Relaxed structures from a DFT study of RuO adsorbed on Al-terminated RuAl(100)

They can include metastable forms and reference structures, such as a clean host or a free molecule. Learned potentials proposed many of the starting structures, and made any amorphous part.

A slab (Al48ORu37), relaxed in rev-vdW-DF2 with the first 48 atoms held:
86
Lattice="10.7907 0 0 -4.1503 9.9606 0 0 0 25" pbc="T T F"
Al 0 0 6
Al 4.15 0.83 6
Al 8.3 1.66 6
Al 1.66 2.49 6
Al 5.81 3.32 6
Al -0.83 4.15 6
Al 3.32 4.98 6
Al 7.471 5.81 6
Al 0.83 6.64 6
Al 4.98 7.471 6
Al -1.66 8.3 6
Al 2.49 9.131 6
Ru 2.075 0.415 7.496
Ru 6.225 1.245 7.496
Ru -0.415 2.075 7.496
Ru 3.735 2.905 7.496
Ru 7.886 3.735 7.496
Ru 1.245 4.565 7.496
Ru 5.395 5.395 7.496
Ru -1.245 6.225 7.496
Ru 2.905 7.056 7.496
Ru 7.055 7.886 7.496
Ru 0.415 8.716 7.496
Ru 4.565 9.546 7.496
Al 0 0 8.993
Al 4.15 0.83 8.993
Al 8.3 1.66 8.993
Al 1.66 2.49 8.993
Al 5.81 3.32 8.993
Al -0.83 4.15 8.993
Al 3.32 4.98 8.993
Al 7.471 5.81 8.993
Al 0.83 6.64 8.993
Al 4.98 7.471 8.993
Al -1.66 8.3 8.993
Al 2.49 9.131 8.993
Ru 2.075 0.415 10.489
Ru 6.225 1.245 10.489
Ru -0.415 2.075 10.489
Ru 3.735 2.905 10.489
Ru 7.886 3.735 10.489
Ru 1.245 4.565 10.489
Ru 5.395 5.395 10.489
Ru -1.245 6.225 10.489
Ru 2.905 7.056 10.489
Ru 7.055 7.886 10.489
Ru 0.415 8.716 10.489
Ru 4.565 9.546 10.489
Al 4.148 0.847 11.975
Al 8.293 1.662 11.989
Al 1.658 2.507 11.974
Al 5.82 3.308 11.976
Al -0.834 4.156 11.989
Al 3.326 4.973 11.967
Al 7.485 5.806 11.976
Al 0.825 6.615 11.962
Al 4.989 7.468 11.967
Al -1.677 8.296 11.975
Al 2.511 9.145 11.962
Al 6.624 9.956 11.974
Ru 2.046 0.434 13.426
Ru 0.418 8.713 13.414
Ru 3.751 2.881 13.522
Ru 7.888 3.734 13.546
Ru 1.25 4.571 13.519
Ru 5.405 5.389 13.523
Ru 2.912 7.051 13.515
Ru 7.084 7.88 13.522
Ru 4.562 9.539 13.519
Ru 6.176 1.224 13.603
Ru -0.39 2.058 13.562
Ru -1.244 6.279 13.603
Al 8.295 1.643 14.793
Al 5.802 3.32 14.814
Al -0.816 4.162 14.793
Al 3.328 4.967 14.777
Al 7.467 5.818 14.814
Al 0.849 6.665 14.786
Al 4.996 7.468 14.777
Al 2.475 9.104 14.786
Al 1.716 2.569 14.89
Al 6.589 9.879 14.89
Al 4.047 0.732 14.96
Al -1.609 8.434 14.96
Ru 1.697 0.667 16.285
O -0.789 9.519 16.296

A slab (Al48ORu37, net moment 1.4 μB), relaxed in rev-vdW-DF2 with the first 48 atoms held:
86
Lattice="10.7907 0 0 -4.1503 9.9606 0 0 0 25" pbc="T T F"
Al 0 0 6
Al 4.15 0.83 6
Al 8.3 1.66 6
Al 1.66 2.49 6
Al 5.81 3.32 6
Al -0.83 4.15 6
Al 3.32 4.98 6
Al 7.471 5.81 6
Al 0.83 6.64 6
Al 4.98 7.471 6
Al -1.66 8.3 6
Al 2.49 9.131 6
Ru 2.075 0.415 7.496
Ru 6.225 1.245 7.496
Ru -0.415 2.075 7.496
Ru 3.735 2.905 7.496
Ru 7.886 3.735 7.496
Ru 1.245 4.565 7.496
Ru 5.395 5.395 7.496
Ru -1.245 6.225 7.496
Ru 2.905 7.056 7.496
Ru 7.055 7.886 7.496
Ru 0.415 8.716 7.496
Ru 4.565 9.546 7.496
Al 0 0 8.993
Al 4.15 0.83 8.993
Al 8.3 1.66 8.993
Al 1.66 2.49 8.993
Al 5.81 3.32 8.993
Al -0.83 4.15 8.993
Al 3.32 4.98 8.993
Al 7.471 5.81 8.993
Al 0.83 6.64 8.993
Al 4.98 7.471 8.993
Al -1.66 8.3 8.993
Al 2.49 9.131 8.993
Ru 2.075 0.415 10.489
Ru 6.225 1.245 10.489
Ru -0.415 2.075 10.489
Ru 3.735 2.905 10.489
Ru 7.886 3.735 10.489
Ru 1.245 4.565 10.489
Ru 5.395 5.395 10.489
Ru -1.245 6.225 10.489
Ru 2.905 7.056 10.489
Ru 7.055 7.886 10.489
Ru 0.415 8.716 10.489
Ru 4.565 9.546 10.489
Al 4.153 0.828 11.976
Al 8.286 1.651 11.981
Al 1.658 2.484 11.978
Al 5.814 3.315 11.972
Al -0.833 4.154 11.969
Al 3.323 4.982 11.965
Al 7.469 5.807 11.968
Al 0.834 6.641 11.965
Al 4.982 7.479 11.974
Al -1.657 8.293 11.974
Al 2.504 9.14 11.982
Al 6.634 9.96 11.976
Ru 2.079 0.383 13.455
Ru -0.41 2.07 13.513
Ru 3.726 2.893 13.508
Ru 7.885 3.734 13.534
Ru 1.248 4.566 13.514
Ru 5.393 5.39 13.53
Ru -1.244 6.237 13.527
Ru 2.917 7.059 13.528
Ru 7.071 7.894 13.508
Ru 0.405 8.714 13.512
Ru 6.189 1.242 13.566
Ru 4.592 9.559 13.574
Al 8.29 1.663 14.8
Al 5.801 3.32 14.799
Al -0.823 4.164 14.778
Al 3.312 4.976 14.783
Al 7.471 5.829 14.783
Al 0.833 6.648 14.784
Al 5.016 7.477 14.793
Al 2.473 9.126 14.793
Al 0.08 0.017 14.911
Al 4.066 0.816 14.906
Al 1.656 2.498 14.866
Al -1.65 8.255 14.974
Ru 2.053 0.517 16.414
O -1.719 8.634 16.712

A slab (Al48ORu37), relaxed in rev-vdW-DF2 with the first 48 atoms held:
86
Lattice="10.7907 0 0 -4.1503 9.9606 0 0 0 25" pbc="T T F"
Al 0 0 6
Al 4.15 0.83 6
Al 8.3 1.66 6
Al 1.66 2.49 6
Al 5.81 3.32 6
Al -0.83 4.15 6
Al 3.32 4.98 6
Al 7.471 5.81 6
Al 0.83 6.64 6
Al 4.98 7.471 6
Al -1.66 8.3 6
Al 2.49 9.131 6
Ru 2.075 0.415 7.496
Ru 6.225 1.245 7.496
Ru -0.415 2.075 7.496
Ru 3.735 2.905 7.496
Ru 7.886 3.735 7.496
Ru 1.245 4.565 7.496
Ru 5.395 5.395 7.496
Ru -1.245 6.225 7.496
Ru 2.905 7.056 7.496
Ru 7.055 7.886 7.496
Ru 0.415 8.716 7.496
Ru 4.565 9.546 7.496
Al 0 0 8.993
Al 4.15 0.83 8.993
Al 8.3 1.66 8.993
Al 1.66 2.49 8.993
Al 5.81 3.32 8.993
Al -0.83 4.15 8.993
Al 3.32 4.98 8.993
Al 7.471 5.81 8.993
Al 0.83 6.64 8.993
Al 4.98 7.471 8.993
Al -1.66 8.3 8.993
Al 2.49 9.131 8.993
Ru 2.075 0.415 10.489
Ru 6.225 1.245 10.489
Ru -0.415 2.075 10.489
Ru 3.735 2.905 10.489
Ru 7.886 3.735 10.489
Ru 1.245 4.565 10.489
Ru 5.395 5.395 10.489
Ru -1.245 6.225 10.489
Ru 2.905 7.056 10.489
Ru 7.055 7.886 10.489
Ru 0.415 8.716 10.489
Ru 4.565 9.546 10.489
Al -0.002 0.017 11.975
Al 4.143 0.832 11.988
Al 8.298 1.676 11.974
Al 1.67 2.478 11.976
Al 5.806 3.326 11.989
Al -0.824 4.143 11.967
Al 3.335 4.976 11.976
Al 7.466 5.785 11.961
Al 0.839 6.638 11.967
Al 4.964 7.466 11.975
Al -1.639 8.315 11.961
Al 2.474 9.127 11.974
Ru 7.059 7.883 13.414
Ru 4.536 9.565 13.427
Ru -0.4 2.051 13.521
Ru 3.737 2.904 13.545
Ru 7.89 3.74 13.519
Ru 1.255 4.559 13.524
Ru -1.239 6.221 13.515
Ru 2.934 7.051 13.522
Ru 0.411 8.709 13.519
Ru 2.026 0.394 13.604
Ru 6.25 1.228 13.562
Ru 5.396 5.448 13.603
Al 4.145 0.813 14.794
Al 1.652 2.49 14.813
Al 5.824 3.331 14.794
Al -0.823 4.136 14.777
Al 3.317 4.988 14.813
Al 7.49 5.834 14.786
Al 0.845 6.639 14.777
Al -1.675 8.273 14.786
Al 8.356 1.737 14.892
Al 2.438 9.05 14.89
Al 5.033 7.602 14.959
Al 6.538 9.863 14.958
O 5.856 8.685 16.296
Ru 4.19 9.792 16.284
